Relaxed structures: Pa-3 FeS2(100) on Fd-3m C(100)

2 cells of FeS2(100) on 9 of C(100), with [01-1] along [011]; the film is strained by −0.9% and −0.9% in the plane and +0.4% along its normal. The learned potential PET-MAD placed the film on the substrate, for up to three pairs of terminations. DFT then relaxed up to 6 Å on each side of the interface, with the rest of the substrate held and the rest of the film rigid, and the same atoms of each slab alone.

The interface (144 C, 36 Fe, 18 H and 72 S atoms), relaxed in r2SCAN+rVV10:
270
Lattice="7.5494 0 0 0 7.5494 0 0 0 51.84" pbc="T T F"
H 2.271 1.26 6.66
H 4.787 1.26 6.66
H 7.304 1.26 6.66
H 2.271 3.776 6.66
H 4.787 3.776 6.66
H 7.304 3.776 6.66
H 2.271 6.293 6.66
H 4.787 6.293 6.66
H 7.304 6.293 6.66
H 1.154 1.255 7.425
H 3.671 1.255 7.425
H 6.187 1.255 7.425
H 1.154 3.772 7.425
H 3.671 3.772 7.425
H 6.187 3.772 7.425
H 1.154 6.288 7.425
H 3.671 6.288 7.425
H 6.187 6.288 7.425
C 0.148 1.259 7.677
C 2.665 1.259 7.677
C 5.181 1.259 7.677
C 0.148 3.775 7.677
C 2.665 3.775 7.677
C 5.181 3.775 7.677
C 0.148 6.292 7.677
C 2.665 6.292 7.677
C 5.181 6.292 7.677
C 2.511 0.001 8.512
C 5.028 0.001 8.512
C 7.544 0.001 8.512
C 2.511 2.517 8.512
C 5.028 2.517 8.512
C 7.544 2.517 8.512
C 2.511 5.034 8.512
C 5.028 5.034 8.512
C 7.544 5.034 8.512
C 1.256 0 9.411
C 3.773 0 9.411
C 6.289 0 9.411
C 1.256 2.517 9.411
C 3.773 2.517 9.411
C 6.289 2.517 9.411
C 1.256 5.033 9.411
C 3.773 5.033 9.411
C 6.289 5.033 9.411
C 1.259 1.258 10.294
C 3.775 1.258 10.294
C 6.292 1.258 10.294
C 1.259 3.775 10.294
C 3.775 3.775 10.294
C 6.292 3.775 10.294
C 1.259 6.291 10.294
C 3.775 6.291 10.294
C 6.292 6.291 10.294
C 0 1.258 11.182
C 2.516 1.258 11.182
C 5.033 1.258 11.182
C 0 3.774 11.182
C 2.516 3.774 11.182
C 5.033 3.774 11.182
C 0 6.291 11.182
C 2.516 6.291 11.182
C 5.033 6.291 11.182
C 0 0 12.068
C 2.517 0 12.068
C 5.033 0 12.068
C 0 2.517 12.068
C 2.517 2.517 12.068
C 5.033 2.517 12.068
C 0 5.033 12.068
C 2.517 5.033 12.068
C 5.033 5.033 12.068
C 1.258 0 12.958
C 3.775 0 12.958
C 6.291 0 12.958
C 1.258 2.517 12.958
C 3.775 2.517 12.958
C 6.291 2.517 12.958
C 1.258 5.033 12.958
C 3.775 5.033 12.958
C 6.291 5.033 12.958
C 1.258 1.258 13.848
C 3.775 1.258 13.848
C 6.291 1.258 13.848
C 1.258 3.775 13.848
C 3.775 3.775 13.848
C 6.291 3.775 13.848
C 1.258 6.291 13.848
C 3.775 6.291 13.848
C 6.291 6.291 13.848
C 0 1.258 14.737
C 2.517 1.258 14.737
C 5.033 1.258 14.737
C 0 3.775 14.737
C 2.517 3.775 14.737
C 5.033 3.775 14.737
C 0 6.291 14.737
C 2.517 6.291 14.737
C 5.033 6.291 14.737
C 0 0 15.627
C 2.517 0 15.627
C 5.033 0 15.627
C 0 2.517 15.627
C 2.517 2.517 15.627
C 5.033 2.517 15.627
C 0 5.033 15.627
C 2.517 5.033 15.627
C 5.033 5.033 15.627
C 1.258 0 16.517
C 3.775 0 16.517
C 6.291 0 16.517
C 1.258 2.517 16.517
C 3.775 2.517 16.517
C 6.291 2.517 16.517
C 1.258 5.033 16.517
C 3.775 5.033 16.517
C 6.291 5.033 16.517
C 1.248 1.255 17.397
C 3.78 1.254 17.388
C 6.287 1.254 17.429
C 1.248 3.771 17.395
C 3.78 3.779 17.39
C 6.294 3.775 17.428
C 1.254 6.294 17.398
C 3.789 6.294 17.396
C 6.297 6.293 17.439
C 2.515 1.27 18.229
C 2.511 3.776 18.23
C 2.526 6.304 18.226
C 5.019 1.238 18.318
C 0 1.254 18.34
C 0.009 3.758 18.339
C 5.025 3.78 18.315
C 0.008 6.287 18.35
C 5.042 6.29 18.346
C 2.53 0.03 19.066
C 2.491 2.523 19.091
C 2.519 5.039 19.055
C 4.985 2.504 19.164
C 0.032 4.997 19.247
C 0.025 0.015 19.263
C 0.011 2.501 19.265
C 5.026 5.046 19.257
C 5.02 7.523 19.28
C 1.376 0.062 20.017
C 3.686 2.51 19.992
C 1.366 5.032 20.022
C 3.68 5.043 20.035
C 3.697 0.021 20.087
C 6.203 2.466 20.063
C 1.364 2.546 20.169
C 6.343 4.982 20.217
C 6.294 7.514 20.256
C 1.626 6.341 20.726
C 3.384 3.771 20.799
C 3.43 1.284 20.868
C 6.149 3.643 20.939
C 3.224 6.305 20.859
C 1.778 1.276 20.983
C 6.177 1.285 21
C 1.742 3.861 20.982
C 6.386 6.202 21.154
S 4.69 3.548 22.067
S 0.498 6.484 22.116
S 6.989 2.151 22.354
S 3.395 5.995 22.605
Fe 4.946 1.45 22.705
Fe 1.233 1.188 22.967
Fe 1.436 4.802 23.061
Fe 5.29 5.316 23.097
S 3.142 0.327 23.559
S 2.315 3.007 23.68
S 7.068 4.084 23.739
S 6.022 7.165 23.736
S 0.443 1.293 25.119
S 5.081 2.21 25.08
S 4.258 5.068 25.116
S 1.336 5.926 25.092
Fe 3.216 3.163 25.716
Fe 6.985 3.207 25.745
Fe 3.217 6.971 25.718
Fe 6.978 7.008 25.744
S 5.093 0.454 26.346
S 2.191 1.292 26.356
S 1.327 4.207 26.367
S 5.973 5.09 26.373
S 6.984 2.323 27.804
S 4.083 3.194 27.805
S 3.21 6.097 27.804
S 0.308 6.968 27.805
Fe 1.325 1.308 28.428
Fe 5.098 1.307 28.43
Fe 1.323 5.082 28.43
Fe 5.1 5.082 28.428
S 3.213 0.293 29.052
S 2.34 3.198 29.054
S 6.988 4.068 29.052
S 6.114 6.973 29.054
S 0.453 1.311 30.511
S 5.103 2.181 30.513
S 4.227 5.086 30.511
S 1.328 5.956 30.513
Fe 3.211 3.196 31.135
Fe 6.989 3.197 31.133
Fe 3.214 6.971 31.133
Fe 6.986 6.971 31.135
S 5.099 0.435 31.759
S 2.198 1.306 31.756
S 1.324 4.209 31.759
S 5.972 5.081 31.756
S 6.984 2.323 33.214
S 4.083 3.194 33.215
S 3.21 6.097 33.214
S 0.308 6.968 33.215
Fe 1.325 1.308 33.838
Fe 5.098 1.307 33.84
Fe 1.323 5.082 33.84
Fe 5.1 5.082 33.838
S 3.213 0.293 34.462
S 2.34 3.198 34.463
S 6.988 4.068 34.462
S 6.114 6.973 34.463
S 0.453 1.311 35.921
S 5.103 2.181 35.922
S 4.227 5.086 35.921
S 1.328 5.956 35.922
Fe 3.211 3.196 36.544
Fe 6.989 3.197 36.543
Fe 3.214 6.971 36.543
Fe 6.986 6.971 36.544
S 5.099 0.435 37.169
S 2.198 1.306 37.166
S 1.324 4.209 37.169
S 5.972 5.081 37.166
S 6.984 2.323 38.623
S 4.083 3.194 38.625
S 3.21 6.097 38.623
S 0.308 6.968 38.625
Fe 1.325 1.308 39.247
Fe 5.098 1.307 39.249
Fe 1.323 5.082 39.249
Fe 5.1 5.082 39.247
S 3.213 0.293 39.872
S 2.34 3.198 39.873
S 6.988 4.068 39.872
S 6.114 6.973 39.873
S 0.445 1.312 41.314
S 5.1 2.189 41.315
S 4.219 5.086 41.314
S 1.325 5.964 41.315
Fe 3.205 3.195 41.935
Fe 6.991 3.207 41.934
Fe 3.217 6.981 41.934
Fe 6.979 6.969 41.935
S 5.107 0.431 42.555
S 2.201 1.303 42.553
S 1.332 4.205 42.555
S 5.976 5.078 42.553
S 7.014 2.284 44.076
S 4.121 3.168 44.076
S 3.239 6.058 44.076
S 0.346 6.943 44.076
Fe 5.117 1.228 44.506
Fe 1.407 1.291 44.507
Fe 1.342 5.002 44.506
Fe 5.182 5.066 44.507
S 3.219 0.3 45.238
S 2.332 3.188 45.24
S 6.994 4.075 45.238
S 6.107 6.963 45.24

The strained slab of Pa-3 FeS2(100) alone (36 Fe and 72 S atoms), relaxed in r2SCAN+rVV10:
108
Lattice="7.5494 0 0 0 7.5494 0 0 0 35.84" pbc="T T F"
S 7.033 2.283 6.498
S 4.145 3.171 6.498
S 3.258 6.058 6.498
S 0.37 6.946 6.498
Fe 1.291 1.312 7.216
Fe 5.117 1.364 7.216
Fe 1.342 5.138 7.216
Fe 5.066 5.087 7.216
S 3.224 0.302 7.686
S 2.351 3.205 7.687
S 6.999 4.077 7.686
S 6.126 6.98 7.687
S 0.482 1.301 9.192
S 5.128 2.173 9.192
S 4.256 5.076 9.192
S 1.353 5.947 9.192
Fe 3.247 3.185 9.811
Fe 7.019 3.182 9.81
Fe 3.244 6.957 9.81
Fe 7.022 6.96 9.811
S 5.132 0.421 10.442
S 2.233 1.297 10.442
S 1.357 4.196 10.442
S 6.008 5.072 10.442
S 7.022 2.309 11.884
S 4.12 3.18 11.886
S 3.247 6.084 11.884
S 0.345 6.955 11.886
Fe 1.363 1.294 12.509
Fe 5.136 1.294 12.511
Fe 1.361 5.069 12.511
Fe 5.137 5.069 12.509
S 3.251 0.28 13.133
S 2.377 3.185 13.134
S 7.026 4.055 13.133
S 6.152 6.96 13.134
S 0.49 1.298 14.592
S 5.14 2.168 14.593
S 4.265 5.073 14.592
S 1.366 5.943 14.593
Fe 3.249 3.183 15.216
Fe 7.026 3.183 15.214
Fe 3.252 6.958 15.214
Fe 7.024 6.958 15.216
S 5.136 0.421 15.84
S 2.235 1.293 15.837
S 1.362 4.196 15.84
S 6.01 5.067 15.837
S 7.022 2.309 17.294
S 4.12 3.18 17.296
S 3.247 6.084 17.294
S 0.345 6.955 17.296
Fe 1.363 1.294 17.918
Fe 5.136 1.294 17.921
Fe 1.361 5.069 17.921
Fe 5.137 5.069 17.918
S 3.251 0.28 18.543
S 2.377 3.185 18.544
S 7.026 4.055 18.543
S 6.152 6.96 18.544
S 0.49 1.298 20.001
S 5.14 2.168 20.003
S 4.265 5.073 20.001
S 1.366 5.943 20.003
Fe 3.249 3.183 20.625
Fe 7.026 3.183 20.623
Fe 3.252 6.958 20.623
Fe 7.024 6.958 20.625
S 5.136 0.421 21.25
S 2.235 1.293 21.247
S 1.362 4.196 21.25
S 6.01 5.067 21.247
S 7.022 2.309 22.704
S 4.12 3.18 22.705
S 3.247 6.084 22.704
S 0.345 6.955 22.705
Fe 1.363 1.294 23.328
Fe 5.136 1.294 23.33
Fe 1.361 5.069 23.33
Fe 5.137 5.069 23.328
S 3.251 0.28 23.953
S 2.377 3.185 23.954
S 7.026 4.055 23.953
S 6.152 6.96 23.954
S 0.482 1.298 25.395
S 5.137 2.176 25.396
S 4.257 5.073 25.395
S 1.363 5.95 25.396
Fe 3.242 3.181 26.015
Fe 7.029 3.193 26.015
Fe 3.254 6.968 26.015
Fe 7.017 6.956 26.015
S 5.144 0.417 26.636
S 2.238 1.29 26.634
S 1.369 4.192 26.636
S 6.013 5.065 26.634
S 7.051 2.27 28.157
S 4.159 3.155 28.157
S 3.277 6.045 28.157
S 0.384 6.93 28.157
Fe 5.155 1.214 28.587
Fe 1.445 1.278 28.588
Fe 1.38 4.989 28.587
Fe 5.22 5.052 28.588
S 3.257 0.287 29.318
S 2.369 3.175 29.321
S 7.032 4.061 29.318
S 6.144 6.949 29.321
